Relaxed point defects in PbZn7Al16O32 (P-43m)

Each is one defect in a periodic cell, named by the atoms that it adds and removes. Nearby atoms may have rearranged, and its site needn't be the most stable one. Unless it was free, the lattice is the bulk crystal's, which may come from another functional.

Pb in place of one O atom (Al32O63Pb3Zn14, charge +3, atomic moments summing to 0.6 μB), loosely relaxed in r2SCAN:
112
Lattice="8.1613 8.1613 0 8.1613 0 -8.1613 0 8.1613 -8.1613" pbc="T T T"
Zn 10.163 10.157 -14.351
Zn 14.266 14.268 -14.278
Al 13.247 11.221 -13.311
O 11.323 11.337 -13.294
Al 11.214 13.27 -13.321
Al 9.211 7.076 -13.214
O 9.068 9.021 -13.164
Al 7.109 9.169 -13.208
O 13.119 13.117 -13.183
O 7.269 7.229 -13.143
Al 11.133 11.212 -11.528
O 11.3 13.123 -11.415
Al 7.097 7.076 -11.267
O 9.067 7.258 -11.307
O 7.282 9.026 -11.3
Al 9.208 9.197 -11.295
O 13.051 11.329 -11.348
Al 13.226 13.245 -11.312
O 6.962 5.14 -11.153
O 5.16 6.967 -11.158
O 11.16 9.354 -11.155
O 9.29 11.135 -11.214
Zn 10.181 6.026 -10.245
Zn 6.06 10.164 -10.24
Zn 14.261 10.202 -10.224
Zn 10.183 14.281 -10.247
O 6.846 6.829 -9.416
O 9.618 9.615 -9.418
Al 7.13 5.014 -9.265
O 5.103 5.146 -9.316
Al 5.024 7.125 -9.267
Al 11.29 8.939 -9.276
Al 8.983 11.324 -9.329
Al 9.214 3.1 -9.22
Al 13.217 7.049 -9.214
Al 3.103 9.212 -9.225
Al 7.044 13.227 -9.218
O 3.156 7.241 -9.066
O 11.309 7.158 -9.079
O 13.134 9.004 -9.086
O 7.184 11.314 -9.088
O 8.97 13.182 -9.097
O 7.238 3.153 -9.048
O 9.022 4.988 -9.047
O 4.996 9.019 -9.047
Pb 11.659 11.695 -8.817
Pb 8.186 8.201 -8.264
Zn 12.224 4.066 -8.158
Pb 8.176 16.306 -8.179
O 9.034 3.177 -7.268
Zn 5.007 4.91 -7.259
O 4.987 7.148 -7.258
O 13.135 7.231 -7.278
O 3.18 9.022 -7.272
O 11.325 9.023 -7.302
O 9.05 11.329 -7.321
O 7.228 13.129 -7.274
O 7.161 4.983 -7.246
Al 7.151 3.035 -7.085
O 3.005 5.125 -7.063
Al 9.193 5.068 -7.116
Al 3.069 7.125 -7.124
Al 11.246 7.084 -7.111
Al 5.061 9.202 -7.115
Al 13.213 9.154 -7.094
Al 7.082 11.246 -7.121
Al 9.139 13.198 -7.116
O 11.103 5.195 -7.036
O 5.187 11.107 -7.036
O 6.879 1.218 -6.888
O 5.237 2.973 -6.921
O 1.27 6.836 -6.893
O 9.366 6.925 -6.911
O 6.915 9.374 -6.899
Zn 10.209 10.203 -6.13
Zn 6.254 6.283 -5.911
O 5.18 1.113 -5.17
O 7.02 2.925 -5.159
O 1.156 5.141 -5.198
O 9.297 5.205 -5.211
O 2.981 6.959 -5.202
O 11.129 7.002 -5.211
O 5.185 9.311 -5.2
O 6.985 11.138 -5.203
Al 3.033 5.054 -5.067
Al 5.106 2.997 -5.037
O 3.195 3.165 -4.995
O 4.994 4.979 -5.048
Al 9.239 7.148 -5.046
O 9.078 9.093 -4.988
Al 7.134 9.253 -5.037
O 7.332 7.349 -4.924
Zn 8.117 4.124 -4.13
Zn 4.092 8.138 -4.118
Zn 12.211 8.146 -4.079
Zn 8.155 12.209 -4.086
O 4.985 3.184 -3.186
O 3.194 4.965 -3.201
O 9.068 7.294 -3.158
Al 3.073 3.061 -3.072
Al 5.087 5.09 -3.079
Al 7.123 7.143 -3.067
O 7.272 9.09 -3.149
Al 9.225 9.235 -3.103
O 2.993 1.164 -2.975
O 1.17 2.997 -2.975
O 6.983 5.202 -2.999
O 5.177 6.994 -2.996
O 1.278 1.283 -1.271
O 6.867 6.889 -1.26
O 2.981 2.977 -1.161
O 5.161 5.163 -1.172

Pb in place of one O atom (Al32O63Pb3Zn14, charge +1, atomic moments summing to 0.6 μB), loosely relaxed in r2SCAN:
112
Lattice="8.1613 8.1613 0 8.1613 0 -8.1613 0 8.1613 -8.1613" pbc="T T T"
Pb 16.279 16.293 -16.266
Zn 13.557 13.582 -15.081
Zn 10.198 10.21 -14.24
Pb 14.927 14.927 -13.606
Al 13.252 11.234 -13.208
Al 11.218 13.27 -13.206
Al 9.407 7.096 -13.095
O 9.028 9.038 -13.121
Al 7.086 9.414 -13.112
O 11.333 11.35 -13.131
O 13.093 13.11 -13.085
Zn 8.148 4.11 -12.23
Zn 4.095 8.166 -12.225
Zn 12.276 8.202 -12.209
Zn 8.187 12.288 -12.213
O 7.3 9.119 -11.255
O 13.151 11.363 -11.316
O 11.346 13.17 -11.314
O 9.118 7.314 -11.243
Al 9.25 9.266 -11.244
O 11.159 9.364 -11.154
O 9.347 11.175 -11.154
Al 11.247 11.264 -11.224
Al 13.254 13.267 -11.182
O 7.016 5.206 -11.066
O 5.207 7.028 -11.081
Al 7.201 7.198 -11.054
Zn 10.225 6.077 -10.169
Zn 6.069 10.23 -10.175
Zn 14.281 10.234 -10.21
Zn 10.212 14.3 -10.209
O 9.461 9.478 -9.44
O 5.188 5.207 -9.286
O 6.902 6.916 -9.3
Al 13.181 7.176 -9.262
O 11.16 11.177 -9.328
Al 7.16 13.196 -9.26
Al 9.161 3.079 -9.215
Al 7.104 5.057 -9.16
Al 5.044 7.12 -9.162
Al 3.063 9.176 -9.215
Al 11.275 9.259 -9.225
Al 9.243 11.291 -9.224
O 11.277 7.318 -9.108
O 13.15 9.113 -9.077
O 7.301 11.292 -9.107
O 9.095 13.166 -9.073
O 7.252 3.171 -9.029
O 9.063 4.975 -9.029
O 3.155 7.266 -9.029
O 4.96 9.074 -9.032
Zn 4.078 4.099 -8.153
Pb 8.218 8.231 -8.113
O 13.025 7.327 -7.404
O 7.31 13.042 -7.4
O 11.301 9.106 -7.273
O 9.09 11.315 -7.27
O 9.055 3.163 -7.242
O 7.266 5 -7.236
O 4.984 7.28 -7.236
O 3.148 9.066 -7.243
Al 7.092 3.134 -7.089
Al 9.212 5.039 -7.095
Al 3.116 7.108 -7.086
Al 11.221 7.176 -7.137
Al 5.024 9.224 -7.095
Al 13.19 9.254 -7.102
Al 7.157 11.236 -7.136
Al 9.239 13.202 -7.097
O 5.176 3.014 -6.986
O 2.995 5.195 -6.986
O 11.216 5.194 -7.001
O 5.178 11.226 -7.002
O 9.43 6.86 -6.889
O 6.845 9.443 -6.89
O 6.877 1.313 -6.833
O 1.286 6.889 -6.815
Zn 6.102 6.117 -6.097
Zn 10.21 10.221 -6.089
O 5.134 1.246 -5.151
O 9.338 5.185 -5.181
O 11.139 7.022 -5.184
O 5.169 9.353 -5.181
O 7.004 11.153 -5.186
Al 5.059 3.111 -5.078
O 6.986 3.069 -5.148
O 1.238 5.143 -5.145
Al 3.101 5.071 -5.077
O 3.059 6.999 -5.144
O 3.174 3.184 -4.966
O 4.977 4.989 -4.957
Al 9.212 7.115 -5.049
O 7.254 7.269 -4.994
O 9.04 9.056 -5.003
Al 7.098 9.227 -5.049
O 4.954 3.188 -3.152
O 3.179 4.965 -3.152
O 9.04 7.26 -3.172
O 7.242 9.058 -3.171
Al 3.037 3.05 -3.085
Al 5.073 5.084 -3.05
Al 7.098 7.114 -3.11
Al 9.186 9.203 -3.108
O 2.945 1.139 -2.975
O 1.124 2.962 -2.976
O 6.979 5.181 -2.976
O 5.167 6.991 -2.976
O 1.211 1.228 -1.257
O 6.874 6.891 -1.282
O 2.906 2.921 -1.189
O 5.165 5.178 -1.098
Zn 3.957 3.969 -0.101

Pb in place of one O atom (Al32O63Pb3Zn14, charge -1, atomic moments summing to 0.6 μB), loosely relaxed in r2SCAN:
112
Lattice="8.1613 8.1613 0 8.1613 0 -8.1613 0 8.1613 -8.1613" pbc="T T T"
Pb 8.086 8.103 -16.178
Zn 13.678 13.694 -14.891
Zn 10.183 10.196 -14.265
Pb 6.868 6.905 -13.532
Al 9.354 7.074 -13.158
Al 13.228 11.21 -13.208
Al 11.198 13.242 -13.21
O 9.068 9.097 -13.107
Al 7.055 9.392 -13.134
O 11.3 11.313 -13.125
O 13.029 13.038 -13.097
Zn 8.125 4.185 -12.265
Zn 4.19 8.129 -12.275
Zn 12.251 8.19 -12.213
Zn 8.182 12.269 -12.209
Al 9.238 9.252 -11.253
O 13.134 11.34 -11.309
O 11.325 13.149 -11.31
O 9.123 7.329 -11.233
O 7.313 9.154 -11.223
Al 11.235 11.249 -11.225
Al 13.249 13.266 -11.197
Al 7.162 7.194 -11.097
O 11.159 9.355 -11.143
O 9.341 11.174 -11.14
O 6.987 5.146 -11.019
O 5.12 6.998 -11.001
Zn 10.205 6.083 -10.195
Zn 6.06 10.228 -10.185
Zn 14.289 10.235 -10.194
Zn 10.223 14.303 -10.191
O 9.459 9.472 -9.437
O 5.185 5.191 -9.27
O 6.898 6.911 -9.325
Al 13.176 7.156 -9.257
O 11.145 11.16 -9.331
Al 7.14 13.189 -9.254
Al 9.175 3.08 -9.216
Al 7.096 5.051 -9.17
Al 5.039 7.104 -9.162
Al 3.071 9.185 -9.217
Al 11.268 9.242 -9.228
Al 9.228 11.281 -9.226
O 11.265 7.31 -9.117
O 13.141 9.107 -9.076
O 7.295 11.28 -9.112
O 9.09 13.153 -9.076
O 7.258 3.178 -9.029
O 9.062 4.981 -9.032
O 3.168 7.269 -9.026
O 4.97 9.074 -9.026
Zn 12.227 12.241 -8.184
Pb 8.208 8.222 -8.134
O 13.001 7.296 -7.427
O 7.28 13.014 -7.42
O 11.293 9.097 -7.278
O 9.083 11.305 -7.277
O 9.053 3.178 -7.249
O 7.269 5.017 -7.24
O 5.005 7.28 -7.236
O 3.166 9.066 -7.246
Al 7.081 3.159 -7.103
Al 9.217 5.043 -7.103
Al 3.148 7.093 -7.103
Al 11.217 7.155 -7.135
Al 5.03 9.229 -7.099
Al 13.189 9.261 -7.094
Al 7.142 11.23 -7.132
Al 9.244 13.204 -7.097
O 5.165 3.058 -6.997
O 3.043 5.174 -6.993
O 11.165 5.182 -7.004
O 5.17 11.176 -7.001
O 6.85 1.393 -6.885
O 1.387 6.863 -6.909
O 9.417 6.871 -6.883
O 6.858 9.43 -6.879
Zn 6.12 6.127 -6.089
Zn 10.221 10.231 -6.084
O 5.066 1.321 -5.192
O 1.292 5.084 -5.195
O 9.32 5.186 -5.177
O 3.042 6.995 -5.151
O 11.129 7.008 -5.182
O 5.173 9.332 -5.174
O 6.996 11.143 -5.179
Al 5.053 3.137 -5.095
O 6.977 3.072 -5.15
Al 3.111 5.071 -5.092
O 3.178 3.197 -4.963
O 4.988 5.009 -4.953
Al 9.223 7.12 -5.038
O 7.263 7.274 -4.98
O 9.05 9.061 -4.992
Al 7.108 9.235 -5.036
O 4.959 3.203 -3.159
O 3.183 4.975 -3.159
O 9.049 7.262 -3.161
O 7.252 9.061 -3.161
Al 3.045 3.055 -3.083
Al 5.073 5.091 -3.05
Al 7.11 7.122 -3.09
Al 9.208 9.215 -3.09
O 2.972 1.138 -2.984
O 1.128 2.98 -2.982
O 6.988 5.189 -2.977
O 5.175 7.003 -2.978
O 6.876 6.888 -1.271
O 1.23 1.237 -1.248
O 2.937 2.947 -1.175
O 5.163 5.176 -1.14
Zn 4.009 4.018 -0.063

Pb in place of one O atom (Al32O63Pb3Zn14, charge -3, atomic moments summing to 0.7 μB), loosely relaxed in r2SCAN:
112
Lattice="8.1613 8.1613 0 8.1613 0 -8.1613 0 8.1613 -8.1613" pbc="T T T"
Zn 12.252 12.264 -16.305
Pb 8.066 8.08 -16.109
Zn 13.656 13.668 -14.871
Zn 10.195 10.212 -14.313
Pb 6.879 6.9 -13.578
Al 9.333 7.1 -13.214
Al 7.087 9.349 -13.214
Al 13.214 11.188 -13.209
Al 11.173 13.229 -13.21
O 9.118 9.133 -13.115
O 11.275 11.29 -13.123
O 12.978 12.994 -13.039
Zn 8.1 4.239 -12.294
Zn 4.225 8.114 -12.295
Zn 12.239 8.183 -12.204
Zn 8.172 12.251 -12.202
O 9.12 7.319 -11.262
O 7.307 9.135 -11.26
Al 9.221 9.233 -11.267
O 13.106 11.298 -11.296
O 11.283 13.12 -11.297
Al 7.118 7.131 -11.158
Al 11.215 11.228 -11.23
Al 13.223 13.238 -11.202
O 11.141 9.336 -11.139
O 9.323 11.154 -11.139
O 6.944 5.067 -10.989
O 5.05 6.959 -10.989
Zn 10.202 6.083 -10.208
Zn 6.07 10.213 -10.208
Zn 14.297 10.238 -10.182
Zn 10.226 14.31 -10.183
O 6.867 6.882 -9.374
O 9.45 9.463 -9.446
O 5.161 5.176 -9.258
O 11.13 11.144 -9.337
Al 9.201 3.11 -9.199
Al 7.076 5.041 -9.177
Al 5.026 7.092 -9.177
Al 13.178 7.139 -9.239
Al 3.094 9.217 -9.198
Al 11.257 9.231 -9.229
Al 9.217 11.27 -9.229
Al 7.125 13.192 -9.239
O 11.26 7.297 -9.11
O 13.121 9.121 -9.1
O 7.282 11.273 -9.109
O 9.107 13.134 -9.1
O 7.261 3.188 -9.021
O 9.039 5.01 -9.03
O 3.172 7.276 -9.02
O 4.995 9.054 -9.028
Pb 8.182 8.198 -8.19
Zn 12.207 12.219 -8.193
O 12.986 7.389 -7.415
O 7.377 13.001 -7.415
O 11.263 9.117 -7.29
O 9.103 11.276 -7.289
O 9.034 3.207 -7.241
O 7.255 5.039 -7.24
O 5.025 7.27 -7.238
O 3.192 9.05 -7.24
Al 7.073 3.182 -7.113
Al 9.184 5.08 -7.087
Al 3.167 7.088 -7.112
Al 11.211 7.151 -7.116
Al 5.065 9.199 -7.086
Al 13.176 9.269 -7.112
Al 7.137 11.225 -7.115
Al 9.255 13.189 -7.113
O 5.149 3.083 -6.99
O 3.068 5.162 -6.991
O 11.029 5.196 -6.973
O 5.182 11.044 -6.971
O 6.824 1.448 -6.944
O 1.432 6.837 -6.944
O 9.379 6.935 -6.852
O 6.92 9.394 -6.85
Zn 6.136 6.147 -6.07
Zn 10.225 10.236 -6.07
O 5.058 1.319 -5.22
O 6.982 3.057 -5.162
O 1.303 5.075 -5.219
O 3.042 6.996 -5.162
O 11.116 7.014 -5.165
O 6.998 11.132 -5.164
Al 5.06 3.127 -5.097
Al 3.112 5.075 -5.097
O 9.28 5.215 -5.147
O 5.2 9.296 -5.146
O 3.188 3.203 -4.955
O 5.001 5.016 -4.962
Al 9.225 7.142 -5.01
O 7.274 7.289 -4.952
O 9.067 9.082 -4.953
Al 7.128 9.24 -5.009
O 4.98 3.209 -3.181
O 3.195 4.995 -3.181
Al 3.066 3.081 -3.06
Al 5.096 5.11 -3.079
Al 7.127 7.141 -3.061
O 9.063 7.291 -3.135
O 7.276 9.078 -3.135
Al 9.233 9.248 -3.054
O 3.005 1.165 -2.97
O 1.149 3.02 -2.971
O 7.018 5.213 -2.987
O 5.199 7.032 -2.987
O 5.178 5.191 -1.254
O 6.879 6.892 -1.251
O 1.271 1.287 -1.229
O 2.987 3.003 -1.141

Pb in place of one Zn atom (Al32O64Pb3Zn13, charge +2), loosely relaxed in r2SCAN:
112
Lattice="8.1613 8.1613 0 8.1613 0 -8.1613 0 8.1613 -8.1613" pbc="T T T"
Zn 10.232 10.204 -14.284
Zn 14.259 14.273 -14.276
Al 13.257 11.229 -13.258
Al 11.291 13.273 -13.276
Al 9.216 7.1 -13.213
O 7.264 7.255 -13.161
Al 7.083 9.148 -13.222
O 9.053 9.062 -13.157
O 11.335 11.349 -13.138
O 13.154 13.14 -13.143
Zn 4.08 8.161 -12.222
O 11.335 13.134 -11.352
Al 7.107 7.1 -11.273
O 9.057 7.254 -11.327
O 7.269 9.063 -11.33
Al 9.238 9.147 -11.263
O 13.153 11.344 -11.348
Al 11.291 11.211 -11.214
Al 13.257 13.254 -11.232
O 7.005 5.187 -11.138
O 5.19 6.999 -11.137
O 11.155 9.298 -11.127
O 9.396 11.05 -11.052
Zn 10.223 6.111 -10.215
Zn 6.091 10.205 -10.207
Zn 14.261 10.213 -10.215
Zn 10.231 14.28 -10.207
O 6.906 6.906 -9.419
O 9.423 9.401 -9.402
O 5.19 5.189 -9.325
O 11.155 11.124 -9.301
Al 9.216 3.113 -9.226
Al 7.107 5.052 -9.225
Al 5.048 7.11 -9.216
Al 13.197 7.118 -9.207
Al 3.117 9.213 -9.216
Al 11.286 9.204 -9.207
O 7.265 3.164 -9.07
O 9.058 4.998 -9.071
O 3.166 7.268 -9.057
O 11.321 7.266 -9.059
O 4.997 9.055 -9.057
O 13.164 9.056 -9.059
O 7.269 11.33 -9.065
Al 9.238 11.261 -9.15
Al 7.085 13.222 -9.149
O 9.054 13.154 -9.065
Zn 4.079 4.102 -8.165
Pb 0.01 8.16 -8.17
Pb 8.149 8.156 -8.165
Zn 4.081 12.221 -8.164
O 9.052 3.169 -7.262
O 7.269 4.994 -7.262
O 4.995 7.269 -7.271
O 13.161 7.268 -7.27
O 3.166 9.054 -7.271
O 11.321 9.056 -7.27
O 9.057 11.324 -7.256
O 7.265 13.159 -7.257
Al 7.084 3.102 -7.178
Al 9.238 5.064 -7.179
Al 3.115 7.11 -7.113
Al 11.284 7.119 -7.121
Al 5.049 9.213 -7.113
Al 13.196 9.205 -7.121
Al 7.107 11.271 -7.102
Al 9.215 13.211 -7.103
O 5.167 2.963 -7.03
O 2.969 5.191 -7.004
O 11.155 5.198 -7.028
O 5.191 11.133 -7.004
O 6.9 1.239 -6.922
O 1.252 6.908 -6.909
O 9.422 6.924 -6.925
O 6.908 9.417 -6.908
Zn 6.091 6.121 -6.123
Zn 10.224 10.211 -6.115
O 6.927 2.886 -5.278
O 9.396 5.272 -5.275
O 5.166 1.136 -5.203
O 1.156 5.188 -5.192
O 2.97 7.002 -5.194
O 11.157 7.025 -5.201
O 5.19 9.322 -5.192
O 7.005 11.136 -5.19
Al 5.032 3.049 -5.115
Al 3.065 5.094 -5.097
Al 9.239 7.176 -5.066
Al 7.107 9.223 -5.054
O 3.169 3.184 -4.981
O 4.988 4.974 -4.976
O 7.269 7.26 -4.994
O 9.058 9.07 -5
Pb 8.158 4.08 -4.082
Zn 4.08 8.162 -4.104
Zn 8.162 12.242 -4.084
O 4.987 3.19 -3.191
O 3.17 4.979 -3.187
O 9.054 7.26 -3.172
O 7.265 9.069 -3.166
Al 3.066 3.069 -3.071
Al 5.032 5.113 -3.052
Al 7.085 7.176 -3.102
Al 9.216 9.222 -3.115
O 2.97 1.163 -2.974
O 1.157 2.973 -2.976
O 5.168 7.027 -2.966
O 6.927 5.276 -2.888
O 1.257 1.255 -1.258
O 2.97 2.971 -1.164
O 6.901 6.922 -1.24
O 5.168 5.2 -1.138

Pb in place of one Zn atom (Al32O64Pb3Zn13, charge +1, atomic moments summing to 0.9 μB), loosely relaxed in r2SCAN:
112
Lattice="8.1613 8.1613 0 8.1613 0 -8.1613 0 8.1613 -8.1613" pbc="T T T"
Zn 10.223 10.205 -14.282
Zn 14.258 14.278 -14.28
Al 13.25 11.233 -13.255
Al 11.284 13.276 -13.278
Al 9.22 7.096 -13.211
O 7.264 7.25 -13.16
Al 7.081 9.15 -13.238
O 9.056 9.058 -13.152
O 11.333 11.349 -13.139
O 13.149 13.142 -13.146
Zn 4.08 8.161 -12.228
O 11.334 13.135 -11.352
Al 7.102 7.094 -11.276
O 9.058 7.251 -11.328
O 7.266 9.058 -11.336
O 13.148 11.343 -11.346
O 6.996 5.175 -11.151
Al 9.241 9.152 -11.249
Al 11.283 11.209 -11.212
Al 13.25 13.251 -11.236
O 5.179 6.994 -11.146
O 11.163 9.294 -11.128
O 9.417 11.04 -11.042
Zn 10.224 6.114 -10.211
Zn 6.101 10.206 -10.209
Zn 14.258 10.21 -10.212
Zn 10.222 14.278 -10.209
O 6.884 6.876 -9.446
O 9.445 9.394 -9.394
O 5.178 5.18 -9.331
O 11.163 11.124 -9.297
Al 9.221 3.114 -9.229
Al 7.101 5.048 -9.231
Al 5.047 7.105 -9.22
Al 13.199 7.12 -9.205
Al 3.116 9.217 -9.219
Al 11.282 9.203 -9.206
Al 9.242 11.248 -9.154
Al 7.081 13.234 -9.153
O 7.264 3.164 -9.074
O 9.059 4.997 -9.074
O 3.165 7.266 -9.059
O 11.326 7.266 -9.06
O 4.996 9.057 -9.059
O 13.157 9.058 -9.061
O 7.266 11.333 -9.06
O 9.056 13.151 -9.06
Zn 4.08 4.097 -8.165
Pb 0.035 8.163 -8.167
Pb 8.124 8.166 -8.169
Zn 4.08 12.226 -8.164
O 9.055 3.172 -7.266
O 7.267 4.988 -7.267
O 4.994 7.267 -7.269
O 13.156 7.266 -7.269
O 3.167 9.056 -7.269
O 11.329 9.057 -7.269
O 9.059 11.327 -7.253
O 7.264 13.158 -7.253
Al 7.081 3.086 -7.175
Al 9.241 5.076 -7.173
Al 3.113 7.107 -7.109
Al 11.282 7.121 -7.123
Al 5.05 9.217 -7.108
Al 13.201 9.202 -7.123
Al 7.103 11.273 -7.097
Al 9.22 13.21 -7.098
O 5.16 2.961 -7.034
O 2.981 5.182 -6.999
O 11.163 5.2 -7.032
O 5.18 11.142 -6.998
O 6.882 1.227 -6.934
O 1.271 6.883 -6.883
O 9.443 6.932 -6.932
O 6.888 9.443 -6.879
Zn 6.1 6.119 -6.122
Zn 10.225 10.206 -6.119
O 6.905 2.873 -5.29
O 9.418 5.285 -5.286
O 5.159 1.131 -5.203
O 1.165 5.177 -5.18
O 2.981 6.996 -5.185
O 11.163 7.03 -5.203
O 5.179 9.327 -5.184
O 6.996 11.148 -5.179
Al 5.038 3.046 -5.118
Al 3.072 5.091 -5.094
Al 9.242 7.172 -5.076
O 3.174 3.181 -4.984
O 4.99 4.974 -4.977
O 7.267 7.264 -4.991
O 9.059 9.073 -4.998
Al 7.102 9.228 -5.05
Pb 8.16 4.081 -4.082
Zn 4.08 8.162 -4.1
Zn 8.163 12.241 -4.083
O 4.99 3.188 -3.191
O 3.174 4.981 -3.184
O 9.056 7.265 -3.173
O 7.264 9.072 -3.165
Al 3.073 3.072 -3.075
Al 7.081 7.173 -3.09
Al 9.221 9.227 -3.115
O 2.982 1.167 -2.983
O 1.166 2.985 -2.987
Al 5.038 5.115 -3.049
O 5.159 7.03 -2.965
O 6.905 5.287 -2.876
O 1.276 1.282 -1.282
O 2.982 2.981 -1.17
O 6.879 6.93 -1.231
O 5.159 5.2 -1.135
